Relaxed structures from a DFT study of As on C's site in B4C (Cm)

They can include metastable forms and reference structures, such as a clean host or a free molecule. Learned potentials proposed many of the starting structures, and made any amorphous part.

A periodic cell (AsB96C23, net moment 1 μB), relaxed in HSE06:
120
Lattice="-4.8622 0 8.8409 -8.7521 -5.594 -0.0004 8.7521 -5.594 0.0004" pbc="T T T"
B -4.346 -8.413 0.032
C -2.629 -8.402 0.015
B -0.001 -5.609 0.028
C 1.728 -5.603 0.01
B -4.351 -2.796 0.031
C -2.632 -2.799 0.007
B 0.924 -9.762 0.465
B 0.872 -4.175 0.545
B 0.927 -1.469 0.459
B -3.481 -6.976 0.567
B 0.869 -7.042 0.555
B 5.263 -6.956 0.557
B -3.479 -4.235 0.555
B 5.273 -4.249 0.557
B -0.509 -10.281 1.335
B -6.314 -6.528 1.29
B -6.312 -4.711 1.28
B -0.52 -0.951 1.337
B -1.966 -9.307 1.375
B -4.913 -7.508 1.439
B -1.981 -7.507 1.385
B 2.374 -6.511 1.377
B 2.38 -4.708 1.37
B -4.915 -3.708 1.435
B -1.984 -3.705 1.376
B -1.978 -1.91 1.359
B 3.817 -7.489 1.458
B -0.567 -6.511 1.465
B -0.567 -4.698 1.457
B 3.822 -3.72 1.46
B -7.709 -4.163 2.177
B 1.03 -1.477 2.18
B -3.423 -6.985 2.309
B 0.931 -7.048 2.308
B -3.422 -4.225 2.299
B 0.938 -4.187 2.299
B 5.334 -4.228 2.304
B -3.422 -1.381 2.306
B -8.55 -5.639 2.583
B -6.845 -5.613 2.705
B -2.543 -8.398 2.84
B 1.806 -5.611 2.815
B -2.549 -2.803 2.821
B -4.348 -8.405 2.929
B 0.016 -5.615 2.934
B -4.354 -2.81 2.925
C 1.026 -8.436 3.089
C -3.304 -5.601 3.125
C 5.404 -5.601 3.128
C 1.062 -2.788 3.1
B -0.317 -8.727 3.643
B -4.646 -5.602 3.608
B 4.055 -5.603 3.581
B -0.281 -2.807 3.6
C -6.003 -5.606 4.081
C 2.734 -5.603 4.119
C -1.619 -2.82 4.126
C -1.651 -8.351 4.168
As -9.313 -5.432 4.267
C -5.094 -8.399 4.419
B 1.899 -8.418 4.424
C -0.71 -5.601 4.429
C -5.103 -2.813 4.41
B 1.925 -2.8 4.439
B -2.442 -5.595 4.455
B 6.189 -5.584 4.505
B -5.957 -6.963 4.962
B -1.565 -7.007 4.97
B 2.791 -6.979 4.955
B -5.964 -4.244 4.959
B -1.567 -4.179 4.977
B 2.794 -4.236 4.966
B -1.628 -1.513 5.045
B -1.781 -9.603 5.108
B -4.472 -9.294 5.807
B -4.445 -7.494 5.782
B -0.062 -6.496 5.794
B -0.064 -4.704 5.793
B -4.449 -3.714 5.775
B -4.457 -1.923 5.781
B -7.383 -7.502 5.906
B 1.361 -7.484 5.872
B -8.815 -6.567 5.911
B -3.01 -6.498 5.889
B -3.014 -4.687 5.884
B -7.381 -3.678 5.929
B 1.356 -3.707 5.878
B -3.035 -0.943 5.907
B -3.08 -10.29 5.957
B -8.807 -4.609 5.997
B -5.873 -6.97 6.717
B -1.49 -7.011 6.723
B 2.878 -6.98 6.699
B -5.87 -4.229 6.714
B -1.491 -4.179 6.726
B 2.864 -4.22 6.708
B -1.545 -9.755 6.792
B -1.52 -1.446 6.762
B -5.005 -8.388 7.228
B -0.615 -5.596 7.243
B -4.995 -2.813 7.219
B -9.371 -5.606 7.292
B -6.784 -8.402 7.36
B -11.171 -5.62 7.364
B -2.414 -5.599 7.361
B -6.771 -2.792 7.359
C -5.739 -5.599 7.546
C 3.024 -5.603 7.5
C -1.355 -8.367 7.582
C -1.335 -2.821 7.568
B -2.7 -8.351 8.029
B -7.078 -5.606 8.037
B 1.686 -5.605 7.998
B -2.685 -2.845 8.007
C -4.047 -8.379 8.495
C 0.351 -5.601 8.526
C -4.032 -2.841 8.482
C -8.412 -5.609 8.564
C -11.854 -5.626 8.793
B -4.825 -0.021 8.781

A periodic cell (AsB96C23, net moment 1 μB), relaxed in DD-RSH-CAM:
120
Lattice="-4.8622 0 8.8409 -8.7521 -5.594 -0.0004 8.7521 -5.594 0.0004" pbc="T T T"
B -4.346 -8.413 0.031
C -2.629 -8.402 0.013
B -0.001 -5.609 0.026
C 1.728 -5.603 0.009
B -4.351 -2.796 0.03
C -2.632 -2.799 0.006
B 0.924 -9.76 0.465
B 0.871 -4.173 0.545
B 0.927 -1.471 0.459
B -3.481 -6.975 0.567
B 0.868 -7.043 0.555
B 5.262 -6.955 0.556
B 5.273 -4.25 0.557
B -3.479 -4.236 0.555
B -0.51 -10.28 1.335
B -6.314 -6.528 1.289
B -6.311 -4.71 1.279
B -0.52 -0.952 1.336
B -1.966 -9.307 1.375
B -4.914 -7.507 1.439
B -1.981 -7.506 1.384
B 2.374 -6.512 1.377
B 2.38 -4.708 1.369
B -4.916 -3.709 1.435
B -1.984 -3.706 1.376
B -1.977 -1.909 1.358
B 3.816 -7.488 1.458
B -0.568 -6.511 1.465
B -0.568 -4.697 1.456
B 3.821 -3.72 1.46
B -7.708 -4.161 2.178
B 1.031 -1.478 2.18
B -3.423 -6.984 2.31
B 0.931 -7.049 2.309
B -3.421 -4.227 2.299
B 0.938 -4.185 2.299
B 5.335 -4.23 2.305
B -3.421 -1.38 2.307
B -8.55 -5.639 2.582
B -6.844 -5.613 2.705
B -2.542 -8.397 2.842
B 1.806 -5.611 2.816
B -2.549 -2.803 2.822
B -4.349 -8.405 2.932
B 0.015 -5.615 2.936
B -4.355 -2.81 2.927
C 1.026 -8.436 3.089
C -3.303 -5.601 3.125
C 5.404 -5.601 3.128
C 1.063 -2.787 3.1
B -0.316 -8.727 3.643
B -4.646 -5.602 3.609
B 4.055 -5.603 3.58
B -0.281 -2.805 3.6
C -6.003 -5.606 4.08
C 2.733 -5.603 4.118
C -1.62 -2.82 4.125
C -1.651 -8.351 4.167
As -9.314 -5.433 4.268
C -5.094 -8.399 4.418
B 1.899 -8.418 4.423
C -0.71 -5.601 4.428
C -5.103 -2.813 4.408
B 1.925 -2.8 4.437
B -2.442 -5.595 4.454
B 6.188 -5.584 4.504
B -5.958 -6.962 4.961
B -1.565 -7.008 4.97
B 2.791 -6.977 4.955
B -5.964 -4.246 4.958
B -1.567 -4.178 4.977
B 2.793 -4.237 4.965
B -1.629 -1.515 5.044
B -1.782 -9.601 5.107
B -4.472 -9.294 5.806
B -4.444 -7.494 5.782
B -0.061 -6.496 5.793
B -0.063 -4.703 5.793
B -4.449 -3.714 5.775
B -4.456 -1.923 5.78
B -7.383 -7.502 5.906
B 1.36 -7.483 5.872
B -8.815 -6.568 5.912
B -3.01 -6.499 5.889
B -3.014 -4.686 5.884
B -7.381 -3.679 5.929
B 1.355 -3.708 5.878
B -3.036 -0.944 5.908
B -3.081 -10.29 5.958
B -8.806 -4.609 5.998
B -5.872 -6.969 6.718
B -1.488 -7.013 6.723
B 2.879 -6.979 6.699
B -5.869 -4.23 6.715
B -1.49 -4.178 6.726
B 2.865 -4.221 6.708
B -1.544 -9.753 6.792
B -1.52 -1.447 6.763
B -5.005 -8.388 7.229
B -0.614 -5.596 7.245
B -4.994 -2.813 7.22
B -9.371 -5.606 7.294
B -6.784 -8.402 7.362
B -11.172 -5.62 7.366
B -2.414 -5.599 7.363
B -6.772 -2.792 7.361
C -5.738 -5.599 7.546
C 3.025 -5.603 7.499
C -1.353 -8.366 7.582
C -1.334 -2.821 7.568
B -2.699 -8.35 8.029
B -7.078 -5.606 8.037
B 1.687 -5.605 7.999
B -2.684 -2.846 8.007
C -4.047 -8.379 8.494
C 0.351 -5.601 8.525
C -4.032 -2.841 8.481
C -8.412 -5.609 8.564
C -11.854 -5.626 8.791
B -4.824 -0.021 8.78
